Relaxed surfaces of Zn3As4Mg9Te6 (P3m1)

Miller indices refer to the conventional cell with roughly a = 4.1 Å, c = 33.9 Å. A slab's termination, or an adsorbate's site, needn't be the most stable one. Unless it was free, the lattice is the bulk crystal's, which may come from another functional.

A (0001) slab (4 As, 9 Mg, 6 Te and 3 Zn atoms), relaxed in r2SCAN+rVV10 with the first 14 atoms held:
22
Lattice="4.1417 0 0 -2.0708 3.5868 0 0 0 46.525" pbc="T T F"
Mg 0 0 13.042
Te 0 2.391 14.758
Mg 0 0 16.484
Te 2.071 1.196 18.195
Mg 0 0 19.939
As 0 2.391 21.461
Mg 2.071 1.196 22.379
Zn 0 2.391 24.128
As 2.071 1.196 25.018
Mg 0 0 26.602
Te 0 2.391 28.323
Mg 0 0 30.046
Te 2.071 1.196 31.762
Mg 0 0 33.488
Zn 2.071 1.196 7.481
As 0 2.391 7.851
Mg 0 0 9.597
Te 2.071 1.196 11.325
Te 0 2.391 35.203
Mg 0 0 36.933
As 2.071 1.196 38.678
Zn 0 2.391 39.048

A (11-20) slab (20 As, 45 Mg, 30 Te and 15 Zn atoms), relaxed in r2SCAN+rVV10 with the first 22 atoms held:
110
Lattice="7.1736 0 0 0 33.8891 0 0 0 22.6034" pbc="T T F"
Zn 4.782 0.845 11.302
As 2.391 1.717 11.302
Mg 0 3.281 11.302
Te 4.782 5.004 11.302
Mg 0 6.727 11.302
Te 2.391 8.443 11.302
Mg 0 10.169 11.302
Te 4.782 11.88 11.302
Mg 0 13.624 11.302
As 2.391 15.147 11.302
Mg 4.782 16.064 11.302
Zn 2.391 17.813 11.302
As 4.782 18.703 11.302
Mg 0 20.288 11.302
Te 2.391 22.008 11.302
Mg 0 23.732 11.302
Te 4.782 25.448 11.302
Mg 0 27.174 11.302
Te 2.391 28.887 11.302
Mg 0 30.619 11.302
As 4.782 32.173 11.302
Zn 2.391 33.05 11.302
Te 5.3 4.888 6.625
Te 5.281 11.86 6.609
Te 1.875 21.884 6.632
Te 2.291 8.41 6.797
Te 4.919 25.431 6.829
Te 1.994 28.899 6.764
As 2.324 15.228 7.032
Mg 4.754 16.064 7.031
As 2.404 1.64 7.065
As 4.777 18.658 7.078
As 4.813 32.206 7.115
Mg 0.154 10.125 7.416
Zn 4.658 0.748 7.515
Mg 0.182 3.18 7.455
Mg 0.116 6.652 7.464
Mg 0.158 13.585 7.501
Zn 2.573 17.682 7.52
Mg 6.985 20.183 7.468
Mg 7.065 23.656 7.474
Mg 7.067 27.157 7.475
Zn 2.528 33.12 7.47
Mg 7.056 30.638 7.562
Mg 3.827 10.351 8.648
Mg 3.98 3.434 8.789
Mg 3.21 20.419 8.767
Mg 3.429 27.281 8.768
Mg 3.404 30.673 9.037
Mg 3.431 6.955 9.116
Mg 3.599 13.814 9.115
Mg 3.731 23.924 9.113
Zn 1.344 0.945 9.24
Te 5.911 8.431 9.214
As 5.949 15.134 9.169
Mg 1.163 16.047 9.226
Zn 5.784 17.851 9.208
Te 1.271 25.413 9.233
As 6.073 1.705 9.289
Te 1.439 4.948 9.256
Te 1.44 11.834 9.262
As 1.107 18.67 9.277
Te 5.744 21.949 9.27
Te 5.759 28.859 9.284
As 1.128 32.187 9.283
Zn 5.894 32.99 9.251
As 6.073 1.705 13.315
Te 1.439 4.948 13.347
Te 1.44 11.834 13.341
As 1.107 18.67 13.326
Te 5.744 21.949 13.334
Te 5.759 28.859 13.319
As 1.128 32.187 13.32
Zn 1.344 0.945 13.363
Te 5.911 8.431 13.39
As 5.949 15.134 13.435
Mg 1.163 16.047 13.378
Zn 5.784 17.851 13.395
Te 1.271 25.413 13.371
Zn 5.894 32.99 13.353
Mg 3.431 6.955 13.487
Mg 3.599 13.814 13.489
Mg 3.731 23.924 13.49
Mg 3.404 30.673 13.566
Mg 3.98 3.434 13.814
Mg 3.21 20.419 13.837
Mg 3.429 27.281 13.836
Mg 3.827 10.351 13.955
Mg 7.056 30.638 15.042
Zn 4.658 0.748 15.089
Mg 0.182 3.18 15.149
Mg 0.116 6.652 15.139
Mg 0.158 13.585 15.102
Zn 2.573 17.682 15.084
Mg 6.985 20.183 15.135
Mg 7.065 23.656 15.129
Mg 7.067 27.157 15.128
Zn 2.528 33.12 15.133
Mg 0.154 10.125 15.187
As 2.404 1.64 15.538
As 4.777 18.658 15.526
As 4.813 32.206 15.488
As 2.324 15.228 15.571
Mg 4.754 16.064 15.572
Te 2.291 8.41 15.806
Te 4.919 25.431 15.775
Te 1.994 28.899 15.84
Te 5.3 4.888 15.978
Te 5.281 11.86 15.995
Te 1.875 21.884 15.971

A (0001) slab (8 As, 18 Mg, 12 Te and 6 Zn atoms), relaxed in r2SCAN+rVV10 with the first 32 atoms held:
44
Lattice="4.1417 0 0 0 7.1736 0 0 0 48.2091" pbc="T T F"
Mg 0 0 12.325
Mg 2.071 3.587 12.325
Te 2.071 1.196 14.036
Te 0 4.782 14.036
Mg 0 0 15.78
Mg 2.071 3.587 15.78
As 0 2.391 17.303
As 2.071 5.978 17.303
Mg 2.071 1.196 18.221
Mg 0 4.782 18.221
Zn 0 2.391 19.969
Zn 2.071 5.978 19.969
As 2.071 1.196 20.859
As 0 4.782 20.859
Mg 0 0 22.444
Mg 2.071 3.587 22.444
Te 0 2.391 24.165
Te 2.071 5.978 24.165
Mg 0 0 25.888
Mg 2.071 3.587 25.888
Te 2.071 1.196 27.604
Te 0 4.782 27.604
Mg 0 0 29.33
Mg 2.071 3.587 29.33
Te 0 2.391 31.043
Te 2.071 5.978 31.043
Mg 0 0 32.776
Mg 2.071 3.587 32.776
As 2.071 1.196 34.329
As 0 4.782 34.329
Zn 0 2.391 35.206
Zn 2.071 5.978 35.206
Te 2.071 1.528 7.115
Mg 0 0.473 8.635
Mg 2.071 3.372 9.078
Te 2.071 5.941 10.342
Te 0 2.392 10.79
Zn 2.071 1.42 36.936
Zn 0 4.753 36.904
As 2.071 6.088 37.645
As 0 2.47 37.907
Mg 0 7.165 39.017
Mg 2.071 4.517 39.788
Te 0 5.54 41.228

A (10-10) slab (12 As, 27 Mg, 18 Te and 9 Zn atoms), relaxed in r2SCAN+rVV10 with the first 30 atoms held:
66
Lattice="4.1417 0 0 0 33.8891 0 0 0 27.4717" pbc="T T F"
Mg 0 3.281 11.942
Mg 0 6.727 11.942
Mg 0 10.169 11.942
Mg 0 13.624 11.942
Mg 0 20.288 11.942
Mg 0 23.732 11.942
Mg 0 27.174 11.942
Mg 0 30.619 11.942
As 2.071 1.717 13.138
Te 2.071 8.443 13.138
As 2.071 15.147 13.138
Zn 2.071 17.813 13.138
Te 2.071 22.008 13.138
Te 2.071 28.887 13.138
Zn 2.071 33.05 13.138
Zn 0 0.845 14.334
Te 0 5.004 14.334
Te 0 11.88 14.334
Mg 0 16.064 14.334
As 0 18.703 14.334
Te 0 25.448 14.334
As 0 32.173 14.334
Mg 2.071 3.281 15.529
Mg 2.071 6.727 15.529
Mg 2.071 10.169 15.529
Mg 2.071 13.624 15.529
Mg 2.071 20.288 15.529
Mg 2.071 23.732 15.529
Mg 2.071 27.174 15.529
Mg 2.071 30.619 15.529
Te 0 4.917 7.122
Te 0 12.025 7.101
Mg 2.071 6.514 8.403
Mg 2.071 10.459 8.379
Mg 2.071 13.603 8.412
Mg 2.071 3.397 8.463
Te 0 8.471 9.353
As 0 15.27 9.366
As 0 1.698 9.514
Zn 0 17.679 9.915
Zn 0 33.227 10.053
Mg 2.071 15.969 10.71
Te 2.071 25.444 10.683
Zn 2.071 1.036 10.778
As 2.071 18.773 10.772
As 2.071 32.079 10.787
Te 2.071 5.035 10.879
Te 2.071 11.896 10.862
Te 0 22.043 16.588
Te 0 28.867 16.593
As 0 1.817 16.685
Zn 0 17.947 16.702
Zn 0 32.875 16.687
Te 0 8.443 16.79
As 0 15.012 16.785
Zn 2.071 0.676 17.423
Mg 2.071 16.133 17.77
As 2.071 18.696 17.915
As 2.071 32.205 17.955
Te 2.071 25.458 18.117
Mg 0 20.393 18.985
Mg 0 30.524 19.003
Mg 0 23.497 19.085
Mg 0 27.415 19.079
Te 2.071 21.917 20.359
Te 2.071 29.006 20.356

A (10-11) slab (12 As, 27 Mg, 18 Te and 9 Zn atoms), relaxed in r2SCAN+rVV10 with the first 33 atoms held:
66
Lattice="4.1417 0 0 2.0708 34.0783 0 0 0 27.8161" pbc="T T F"
Te 4.142 7.893 11.371
Mg 2.071 19.798 11.428
As 4.142 31.743 11.49
Zn 2.071 0.211 11.76
Mg 2.071 23.222 11.791
As 4.142 14.559 12.076
Te 2.071 4.347 12.198
Mg 2.071 26.645 12.153
Zn 4.142 17.211 12.357
Mg 2.071 30.072 12.516
Te 4.142 21.383 12.798
Te 2.071 11.185 12.921
Mg 4.142 2.508 13.205
Mg 2.071 15.346 13.362
Te 4.142 28.223 13.522
Mg 4.142 5.934 13.568
As 2.071 17.97 13.639
Mg 4.142 9.357 13.93
Zn 4.142 32.363 13.961
As 2.071 0.827 14.23
Mg 4.142 12.793 14.294
Te 2.071 24.677 14.349
Te 2.071 7.515 14.937
Mg 4.142 19.42 14.995
As 2.071 31.365 15.057
Zn 2.071 33.912 15.327
Mg 4.142 22.845 15.358
As 2.071 14.182 15.643
Mg 4.142 26.268 15.72
Te 4.142 3.969 15.764
Zn 2.071 16.833 15.924
Mg 4.142 29.694 16.083
Te 2.071 21.005 16.365
Mg 4.142 13.682 7.811
As 2.071 15.16 8.298
Te 4.142 4.658 8.477
Zn 2.071 17.576 8.989
Te 4.142 11.381 9.171
Mg 2.071 2.901 9.721
Mg 2.071 5.985 9.935
Mg 4.142 15.786 9.869
As 4.142 18.455 10
As 4.142 1.184 10.605
Mg 2.071 9.733 10.569
Te 4.142 25.047 10.702
Mg 2.071 13.111 10.775
Zn 2.071 32.861 10.762
Mg 2.071 2.087 16.538
Te 4.142 10.825 16.462
Mg 4.142 15.012 16.837
Te 2.071 27.823 16.938
Mg 2.071 5.923 17.247
As 4.142 17.587 17.169
Mg 2.071 9.077 17.357
Zn 2.071 31.873 17.49
As 4.142 0.538 17.759
Te 4.142 24.259 18.126
Zn 4.142 33.411 18.339
Mg 2.071 19.084 18.497
Te 4.142 7.244 18.633
As 4.142 30.985 18.622
Mg 2.071 22.194 18.971
Mg 2.071 26.113 19.267
Mg 2.071 29.228 19.518
Te 4.142 20.486 20.047
Te 4.142 27.568 20.697

A (11-22) slab (20 As, 45 Mg, 30 Te and 15 Zn atoms), relaxed in r2SCAN+rVV10 with the first 44 atoms held:
110
Lattice="7.1736 0 0 0 34.1412 0 0 0 24.3963" pbc="T T F"
Mg 0 13.021 10.261
Mg 3.587 30.142 10.267
As 2.391 14.532 10.446
As 1.196 31.685 10.456
Mg 4.782 15.443 10.557
Zn 5.978 32.555 10.562
Zn 1.196 0.085 10.767
Zn 2.391 17.179 10.769
As 5.978 0.951 10.872
As 4.782 18.063 10.877
Mg 3.587 2.503 11.062
Mg 0 19.635 11.07
Te 1.196 4.213 11.271
Te 2.391 21.343 11.278
Mg 3.587 5.924 11.48
Mg 0 23.054 11.487
Te 5.978 7.627 11.688
Te 4.782 24.757 11.696
Mg 3.587 9.34 11.898
Mg 0 26.47 11.905
Te 1.196 11.039 12.105
Te 2.391 28.171 12.113
Mg 3.587 12.77 12.317
Mg 0 29.891 12.323
As 5.978 14.281 12.502
As 4.782 31.433 12.512
Mg 1.196 15.192 12.613
Zn 2.391 32.304 12.618
Zn 5.978 16.928 12.825
Zn 4.782 33.975 12.822
As 2.391 0.7 12.928
As 1.196 17.812 12.933
Mg 0 2.252 13.118
Mg 3.587 19.384 13.125
Te 4.782 3.962 13.327
Te 5.978 21.092 13.334
Mg 0 5.672 13.536
Mg 3.587 22.803 13.543
Te 2.391 7.376 13.744
Te 1.196 24.506 13.751
Mg 0 9.089 13.953
Mg 3.587 26.219 13.961
Te 4.782 10.787 14.161
Te 5.978 27.92 14.168
Te 1.16 5.323 6.716
Te 2.405 22.449 6.719
Te 5.606 8.288 7.079
Te 5.15 25.425 7.136
Te 1.559 11.757 7.509
Te 2.098 28.824 7.598
Mg 3.482 6.457 7.694
Mg 0.084 23.575 7.708
Mg 3.531 9.85 8.064
Mg 0.083 26.958 8.11
As 5.882 14.786 8.296
Mg 1.118 15.556 8.402
As 4.916 31.889 8.371
Mg 2.053 3.509 8.459
Mg 1.524 20.631 8.47
Mg 3.759 13.208 8.575
Mg 7.091 30.326 8.588
Zn 2.645 32.672 8.738
As 2.408 0.969 8.803
As 1.198 18.102 8.825
Zn 4.673 0.15 9.017
Mg 6.934 6.311 8.982
Mg 0.027 9.763 8.976
Zn 6.147 17.204 9.034
Mg 3.815 23.41 8.982
Mg 3.587 26.836 9.126
Te 4.728 4.452 9.21
Te 6.019 21.57 9.222
Te 2.174 8.014 9.706
Te 1.4 25.099 9.745
Te 4.967 11.198 10.108
Te 5.829 28.357 10.137
Mg 0.068 12.499 14.522
Mg 3.468 29.528 14.532
As 1.141 31.238 14.495
As 2.36 14.092 14.627
Zn 5.884 31.975 14.644
Mg 4.796 14.92 14.673
Zn 2.238 16.617 14.918
Zn 1.249 33.727 14.852
As 6.045 0.618 15.026
Mg 3.451 1.868 15.042
As 4.721 17.648 15.046
Mg 0.128 18.975 15.046
Mg 3.843 5.598 15.329
Mg 6.938 22.713 15.335
Te 1.446 3.989 15.71
Te 2.17 21.092 15.682
Mg 3.552 8.927 15.823
Mg 0.025 26.037 15.81
Mg 7.163 29.488 16.126
Te 5.84 7.271 16.175
Mg 3.677 12.353 16.176
Te 4.931 24.377 16.183
Zn 2.648 31.852 16.335
Te 2.129 27.744 16.618
Zn 4.789 33.431 16.632
Mg 0.57 1.657 16.699
Te 1.497 10.67 16.684
Zn 6.039 16.319 16.665
Mg 3.03 18.759 16.682
As 4.908 30.996 16.722
As 5.829 13.865 16.827
Mg 1.088 14.59 16.834
As 2.501 0.051 17.088
As 1.094 17.197 17.124

A (11-21) slab (20 As, 45 Mg, 30 Te and 15 Zn atoms), relaxed in r2SCAN+rVV10 with the first 41 atoms held:
110
Lattice="7.1736 0 0 3.5868 33.9523 0 0 0 24.5596" pbc="T T F"
Te 5.978 21.841 10.369
Mg 3.587 23.561 10.474
Te 8.369 25.274 10.579
Mg 3.587 26.997 10.684
Te 5.978 28.707 10.789
Mg 3.587 30.436 10.894
As 8.369 31.987 10.989
Zn 5.978 32.862 11.043
Zn 4.782 0.591 11.145
As 2.391 1.461 11.199
Mg 7.174 3.022 11.294
Te 4.782 4.742 11.399
Mg 7.174 6.462 11.504
Te 2.391 8.174 11.609
Mg 7.174 9.897 11.714
Te 4.782 11.605 11.818
Mg 7.174 13.346 11.925
As 2.391 14.866 12.018
Mg 4.782 15.782 12.074
Zn 2.391 17.528 12.18
As 4.782 18.416 12.235
Mg 7.174 19.997 12.331
Te 2.391 21.715 12.436
Mg 7.174 23.435 12.541
Te 4.782 25.148 12.646
Mg 7.174 26.87 12.751
Te 9.565 28.58 12.856
Mg 7.174 30.31 12.961
As 4.782 31.861 13.056
Zn 9.565 32.736 13.11
Zn 1.196 0.465 13.212
As 5.978 1.335 13.266
Mg 3.587 2.896 13.361
Te 1.196 4.616 13.466
Mg 3.587 6.335 13.571
Te 5.978 8.048 13.676
Mg 3.587 9.771 13.781
Te 8.369 11.479 13.885
Mg 3.587 13.22 13.992
As 5.978 14.74 14.085
Mg 8.369 15.656 14.141
Te 4.892 5.359 6.881
Te 2.212 8.507 7.082
Te 5.186 11.902 7.238
Mg 7.245 6.756 7.624
As 2.344 15.226 7.734
Mg 6.511 3.474 7.822
Mg 4.778 16.067 7.82
Mg 7.266 10.158 7.879
Te 9.24 21.929 7.88
As 4.841 18.655 8.032
Mg 7.322 13.573 8.121
Te 4.951 25.417 8.235
Zn 2.616 17.647 8.391
Te 9.302 28.881 8.366
Mg 7.137 20.148 8.5
Mg 7.132 23.668 8.627
Mg 7.151 27.099 8.818
As 4.949 32.156 8.817
As 5.886 1.308 8.982
Mg 3.498 6.782 9.123
Mg 7.197 30.548 9.113
Te 1.376 4.708 9.188
Zn 9.823 32.759 9.203
Mg 3.774 10.229 9.258
Zn 1.09 0.556 9.361
Mg 3.741 3.035 9.515
Te 5.928 8.313 9.583
Mg 3.622 13.67 9.696
Te 1.405 11.723 9.8
As 5.964 15.001 9.89
Mg 3.407 20.218 9.921
Mg 8.369 15.889 9.989
Zn 5.837 17.704 10.101
As 8.33 18.503 10.212
As 8.307 18.28 14.241
Zn 5.829 17.399 14.254
Te 5.77 21.582 14.436
Te 8.445 25.026 14.685
Mg 3.341 19.866 14.762
Te 5.781 28.416 14.828
Mg 3.58 23.342 14.889
As 8.306 31.783 14.999
Zn 5.923 32.688 15.141
As 2.388 1.368 15.204
Mg 3.496 26.768 15.27
Mg 3.432 30.2 15.318
Zn 4.698 0.505 15.417
Mg 7.221 6.232 15.417
Mg 6.804 2.625 15.474
Te 4.884 4.687 15.738
Mg 7.16 9.676 15.675
Mg 7.261 13.153 15.799
Te 2.188 7.983 16.024
Zn 2.577 17.162 15.983
Mg 7.033 19.701 16.089
Te 5.085 11.453 16.344
As 2.302 14.702 16.283
Mg 4.732 15.464 16.258
Mg 7.079 23.178 16.332
As 4.823 18.096 16.415
Mg 7.082 26.649 16.561
Mg 7.06 30.138 16.642
Zn 9.801 32.606 16.834
Zn 1.042 0.234 16.897
Te 9.17 21.406 16.94
Te 4.941 24.867 17.134
As 4.902 31.663 17.188
Te 9.201 28.342 17.341
As 5.976 0.974 17.471
